Relaxed structures: P-421m BaS3(100) on P42/mmc PtS(100)

3 cells of BaS3(100) on 4 of PtS(100), with [010] along [010]; the film is strained by +1.2% and −2.0% in the plane and −0.1% along its normal. The learned potential PET-MAD placed the film on the substrate, for up to three pairs of terminations. DFT then relaxed up to 6 Å on each side of the interface, with the rest of the substrate held and the rest of the film rigid, and the same atoms of each slab alone.

The interface (18 Ba, 56 Pt and 110 S atoms), relaxed in r2SCAN+rVV10:
184
Lattice="6.9529 0 0 0 12.2425 0 0 0 57.6" pbc="T T F"
Pt 3.421 9.178 6.594
Pt 6.897 9.178 6.594
S 3.47 1.526 8.003
S 6.947 1.526 8.003
S 3.47 4.583 7.997
S 6.946 4.583 7.997
Pt 1.732 0.006 8.161
Pt 5.209 0.006 8.161
Pt 1.733 6.104 8.156
Pt 5.209 6.104 8.156
S 3.47 7.591 8.158
S 6.946 7.591 8.158
S 3.471 10.763 8.157
S 6.947 10.763 8.157
Pt 3.473 3.057 9.727
Pt 6.95 3.057 9.727
Pt 0 9.179 9.827
Pt 3.476 9.179 9.827
Pt 1.74 0.011 11.525
Pt 5.216 0.011 11.525
S 0.001 1.541 11.493
S 3.478 1.541 11.493
S 0.003 4.578 11.491
S 3.479 4.578 11.491
Pt 1.74 6.108 11.525
Pt 5.216 6.108 11.525
S 0.001 7.633 11.543
S 3.478 7.633 11.543
S 0.003 10.728 11.541
S 3.479 10.728 11.541
Pt 0 3.061 13.241
Pt 3.476 3.061 13.241
Pt 0 9.182 13.241
Pt 3.476 9.182 13.241
Pt 1.738 0 14.979
Pt 5.215 0 14.979
S 0 1.53 14.979
S 3.476 1.53 14.979
S 0 4.591 14.979
S 3.476 4.591 14.979
Pt 1.738 6.121 14.979
Pt 5.215 6.121 14.979
S 0 7.652 14.979
S 3.476 7.652 14.979
S 0 10.712 14.979
S 3.476 10.712 14.979
Pt 0 3.061 16.717
Pt 3.476 3.061 16.717
Pt 0 9.182 16.717
Pt 3.476 9.182 16.717
Pt 1.738 0 18.456
Pt 5.215 0 18.456
S 0 1.53 18.456
S 3.476 1.53 18.456
S 0 4.591 18.456
S 3.476 4.591 18.456
Pt 1.738 6.121 18.456
Pt 5.215 6.121 18.456
S 0 7.652 18.456
S 3.476 7.652 18.456
S 0 10.712 18.456
S 3.476 10.712 18.456
Pt 0 3.061 20.194
Pt 3.476 3.061 20.194
Pt 0 9.182 20.194
Pt 3.476 9.182 20.194
Pt 1.738 0 21.932
Pt 5.215 0 21.932
S 0 1.53 21.932
S 3.476 1.53 21.932
S 0 4.591 21.932
S 3.476 4.591 21.932
Pt 1.738 6.121 21.932
Pt 5.215 6.121 21.932
S 0 7.652 21.932
S 3.476 7.652 21.932
S 0 10.712 21.932
S 3.476 10.712 21.932
Pt 0 3.061 23.67
Pt 3.476 3.061 23.67
Pt 0 9.182 23.67
Pt 3.476 9.182 23.67
S 3.478 1.481 25.324
S 3.484 4.628 25.335
S 0.004 1.521 25.388
S 0.007 4.605 25.395
Pt 1.742 6.139 25.411
Pt 5.226 6.136 25.385
S 3.488 7.666 25.422
S 3.483 10.687 25.434
Pt 1.737 12.217 25.41
Pt 5.223 12.22 25.394
S 0.004 7.674 25.457
S 0.001 10.675 25.471
Pt 3.503 3.046 26.992
Pt 0.004 3.062 27.135
Pt 3.535 9.159 27.199
Pt 6.922 9.155 27.268
Pt 5.237 0.015 28.743
S 3.48 1.486 28.653
S 3.488 4.582 28.664
Pt 1.75 6.08 28.733
Pt 1.743 12.223 28.706
S 0.024 1.503 28.774
Pt 5.248 6.043 28.814
S 0.041 4.533 28.938
S 3.524 7.574 28.864
S 3.516 10.723 28.892
S 0.007 7.602 29.002
S 6.947 10.702 28.996
Pt 3.193 3.028 30.318
Pt 0.318 2.868 30.638
S 2.487 9.435 31.399
S 2.777 4.934 31.634
S 0.808 0.934 31.826
S 2.885 1.199 31.788
Ba 5.077 11.144 31.959
Ba 4.824 7.347 32.154
S 1.187 4.021 32.61
S 1.397 8.145 32.566
Ba 4.902 3.189 33.095
S 0.071 5.34 33.714
S 0.018 9.192 33.745
S 0.088 0.999 33.767
S 3.675 5.538 34.747
S 3.694 9.565 34.657
S 3.552 1.283 34.953
Ba 1.402 7.412 35.958
S 4.899 10.617 35.996
Ba 1.34 3.313 36.085
S 4.914 6.59 36.057
Ba 1.391 11.347 36.051
S 4.753 2.431 36.187
S 6.112 1.309 37.258
S 6.112 5.39 37.258
S 6.112 9.471 37.258
S 2.621 1.157 38.26
S 2.621 5.238 38.26
S 2.621 9.319 38.26
S 1.389 0.042 39.499
Ba 4.861 3.282 39.473
S 1.389 4.123 39.499
Ba 4.861 7.363 39.473
S 1.389 8.204 39.499
Ba 4.861 11.444 39.473
S 0.116 1.188 40.688
S 0.116 5.269 40.688
S 0.116 9.35 40.688
S 3.605 1.338 41.691
S 3.605 5.419 41.691
S 3.605 9.5 41.691
S 4.842 2.452 42.924
Ba 1.37 3.295 42.907
S 4.842 6.533 42.924
Ba 1.37 7.376 42.907
S 4.842 10.614 42.924
Ba 1.37 11.457 42.907
S 6.112 1.309 44.122
S 6.112 5.39 44.122
S 6.112 9.471 44.122
S 2.621 1.157 45.124
S 2.621 5.238 45.124
S 2.621 9.319 45.124
S 1.361 0.021 46.308
S 1.361 4.102 46.308
S 1.361 8.183 46.308
Ba 4.819 3.25 46.364
Ba 4.819 7.331 46.364
Ba 4.819 11.412 46.364
S 0.106 1.157 47.523
S 0.106 5.237 47.523
S 0.106 9.318 47.523
S 3.709 1.281 48.695
S 3.709 5.362 48.695
S 3.709 9.442 48.695
Ba 1.321 3.256 49.593
Ba 1.321 7.336 49.593
Ba 1.321 11.417 49.593
S 5.021 2.402 49.927
S 5.021 6.483 49.927
S 5.021 10.564 49.927
S 6.321 1.284 51.066
S 6.321 5.365 51.066
S 6.321 9.446 51.066

The strained slab of P-421m BaS3(100) alone (18 Ba and 54 S atoms), relaxed in r2SCAN+rVV10:
72
Lattice="6.9529 0 0 0 12.2425 0 0 0 33.6" pbc="T T F"
S 2.856 1.183 6.933
S 2.857 5.264 6.931
S 2.856 9.346 6.932
S 1.582 0.049 8.087
S 1.582 4.132 8.087
S 1.582 8.211 8.086
Ba 4.825 3.29 8.384
Ba 4.824 7.371 8.384
Ba 4.825 11.452 8.385
S 0.262 1.18 9.308
S 0.261 5.261 9.308
S 0.261 9.341 9.308
S 3.625 1.315 10.462
S 3.625 5.395 10.463
S 3.625 9.476 10.462
Ba 1.372 3.296 11.6
Ba 1.372 7.377 11.6
Ba 1.373 11.458 11.6
S 4.874 2.444 11.683
S 4.874 6.526 11.684
S 4.874 10.606 11.684
S 6.135 1.309 12.868
S 6.135 5.39 12.868
S 6.135 9.471 12.868
S 2.644 1.157 13.87
S 2.644 5.238 13.87
S 2.644 9.319 13.87
S 1.412 0.043 15.109
Ba 4.885 3.282 15.083
S 1.412 4.124 15.109
Ba 4.885 7.363 15.083
S 1.412 8.204 15.109
Ba 4.885 11.444 15.083
S 0.139 1.189 16.298
S 0.139 5.27 16.298
S 0.139 9.351 16.298
S 3.629 1.338 17.301
S 3.629 5.419 17.301
S 3.629 9.5 17.301
S 4.865 2.452 18.534
Ba 1.394 3.296 18.517
S 4.865 6.533 18.534
Ba 1.394 7.376 18.517
S 4.865 10.614 18.534
Ba 1.394 11.457 18.517
S 6.135 1.309 19.732
S 6.135 5.39 19.732
S 6.135 9.471 19.732
S 2.644 1.157 20.734
S 2.644 5.238 20.734
S 2.644 9.319 20.734
S 1.385 0.021 21.918
S 1.385 4.102 21.918
S 1.385 8.183 21.918
Ba 4.843 3.25 21.974
Ba 4.843 7.331 21.974
Ba 4.843 11.412 21.974
S 0.13 1.157 23.133
S 0.13 5.238 23.133
S 0.13 9.319 23.133
S 3.732 1.281 24.305
S 3.732 5.362 24.305
S 3.732 9.443 24.305
Ba 1.344 3.256 25.203
Ba 1.344 7.337 25.203
Ba 1.344 11.418 25.203
S 5.045 2.403 25.537
S 5.045 6.484 25.537
S 5.045 10.565 25.537
S 6.344 1.284 26.675
S 6.344 5.365 26.675
S 6.344 9.446 26.675

The interface (18 Ba, 56 Pt and 110 S atoms), relaxed in r2SCAN+rVV10:
184
Lattice="6.9529 0 0 0 12.2425 0 0 0 60.48" pbc="T T F"
S 3.447 1.509 7.494
S 6.924 1.509 7.494
S 3.447 10.701 7.474
S 6.923 10.701 7.474
Pt 1.708 12.226 7.576
Pt 5.184 12.226 7.576
Pt 3.46 2.962 9.213
Pt 6.937 2.962 9.213
Pt 3.459 9.265 9.208
Pt 6.935 9.265 9.208
S 3.469 1.513 10.925
S 6.946 1.513 10.925
S 3.475 4.598 10.88
S 6.952 4.598 10.88
Pt 1.737 6.119 10.922
Pt 5.213 6.119 10.922
S 3.475 7.639 10.886
S 6.951 7.639 10.886
S 3.47 10.718 10.919
S 6.946 10.718 10.919
Pt 1.732 12.237 10.883
Pt 5.208 12.237 10.883
Pt 3.472 3.064 12.629
Pt 6.949 3.064 12.629
Pt 3.473 9.176 12.629
Pt 6.95 9.176 12.629
Pt 1.738 0 14.36
Pt 5.215 0 14.36
S 0 1.53 14.36
S 3.476 1.53 14.36
S 0 4.591 14.36
S 3.476 4.591 14.36
Pt 1.738 6.121 14.36
Pt 5.215 6.121 14.36
S 0 7.652 14.36
S 3.476 7.652 14.36
S 0 10.712 14.36
S 3.476 10.712 14.36
Pt 0 3.061 16.098
Pt 3.476 3.061 16.098
Pt 0 9.182 16.098
Pt 3.476 9.182 16.098
Pt 1.738 0 17.836
Pt 5.215 0 17.836
S 0 1.53 17.836
S 3.476 1.53 17.836
S 0 4.591 17.836
S 3.476 4.591 17.836
Pt 1.738 6.121 17.836
Pt 5.215 6.121 17.836
S 0 7.652 17.836
S 3.476 7.652 17.836
S 0 10.712 17.836
S 3.476 10.712 17.836
Pt 0 3.061 19.574
Pt 3.476 3.061 19.574
Pt 0 9.182 19.574
Pt 3.476 9.182 19.574
Pt 1.738 0 21.313
Pt 5.215 0 21.313
S 0 1.53 21.313
S 3.476 1.53 21.313
S 0 4.591 21.313
S 3.476 4.591 21.313
Pt 1.738 6.121 21.313
Pt 5.215 6.121 21.313
S 0 7.652 21.313
S 3.476 7.652 21.313
S 0 10.712 21.313
S 3.476 10.712 21.313
Pt 0 3.061 23.051
Pt 3.476 3.061 23.051
Pt 0 9.182 23.051
Pt 3.476 9.182 23.051
Pt 1.738 0 24.789
Pt 5.215 0 24.789
S 0 1.53 24.789
S 3.476 1.53 24.789
S 0 4.591 24.789
S 3.476 4.591 24.789
Pt 1.738 6.121 24.789
Pt 5.215 6.121 24.789
S 0 7.652 24.789
S 3.476 7.652 24.789
S 0 10.712 24.789
S 3.476 10.712 24.789
Pt 0.036 3.066 26.541
Pt 3.479 3.061 26.525
Pt 0.022 9.181 26.533
Pt 3.481 9.18 26.531
Pt 5.232 0.018 28.163
S 3.469 1.501 28.224
S 3.522 4.592 28.249
S 0 10.731 28.246
S 3.509 10.738 28.229
Pt 1.75 12.227 28.164
S 0.039 1.517 28.258
S 0.057 4.599 28.285
Pt 5.266 6.121 28.331
S 0.047 7.649 28.261
S 3.516 7.648 28.271
Pt 1.788 6.124 28.451
Pt 3.422 3.074 29.904
Pt 6.91 9.15 29.937
Pt 3.628 9.202 29.927
Pt 0.144 3.093 29.955
Pt 1.834 6.154 31.406
S 3.588 4.591 31.526
Pt 5.331 6.11 31.463
S 0.048 7.694 31.631
S 3.657 7.696 31.57
S 0.092 4.562 31.651
S 2.341 10.491 33.248
S 2.366 2.311 33.268
S 2.244 6.374 33.789
S 1.14 1.097 34.431
Ba 4.635 4.339 34.585
Ba 4.607 8.502 34.57
S 1.192 9.4 34.556
Ba 4.403 0.325 34.687
S 1.04 5.172 34.871
S 6.803 2.201 35.696
S 6.776 10.515 35.71
S 6.636 6.346 35.914
S 3.278 2.458 36.772
S 3.3 6.544 36.769
S 3.283 10.564 36.781
Ba 1.029 0.33 37.969
S 4.527 3.572 38.009
S 4.53 7.664 38.023
Ba 1.029 8.511 37.986
S 4.504 11.717 38.022
Ba 1.046 4.402 38.053
S 5.772 2.446 39.233
S 5.772 6.527 39.233
S 5.772 10.607 39.233
S 2.281 2.294 40.236
S 2.281 6.374 40.236
S 2.281 10.455 40.236
Ba 4.522 0.338 41.448
Ba 4.522 4.419 41.448
Ba 4.522 8.499 41.448
S 1.049 1.179 41.475
S 1.049 5.26 41.475
S 1.049 9.341 41.475
S 6.729 2.325 42.664
S 6.729 6.406 42.664
S 6.729 10.487 42.664
S 3.266 2.474 43.666
S 3.266 6.555 43.666
S 3.266 10.636 43.666
Ba 1.03 0.351 44.882
S 4.502 3.589 44.9
Ba 1.03 4.432 44.882
S 4.502 7.67 44.9
Ba 1.03 8.513 44.882
S 4.502 11.751 44.9
S 5.772 2.446 46.097
S 5.772 6.527 46.097
S 5.772 10.607 46.097
S 2.281 2.294 47.099
S 2.281 6.374 47.099
S 2.281 10.455 47.099
Ba 4.48 0.306 48.339
S 1.022 1.158 48.284
Ba 4.48 4.386 48.339
S 1.022 5.239 48.284
Ba 4.48 8.467 48.339
S 1.022 9.319 48.284
S 6.72 2.293 49.498
S 6.72 6.374 49.498
S 6.72 10.455 49.498
S 3.369 2.417 50.671
S 3.369 6.498 50.671
S 3.369 10.579 50.671
Ba 0.981 0.311 51.569
Ba 0.981 4.392 51.569
Ba 0.981 8.473 51.569
S 4.681 3.539 51.902
S 4.681 7.62 51.902
S 4.681 11.701 51.902
S 5.981 2.421 53.041
S 5.981 6.501 53.041
S 5.981 10.582 53.041
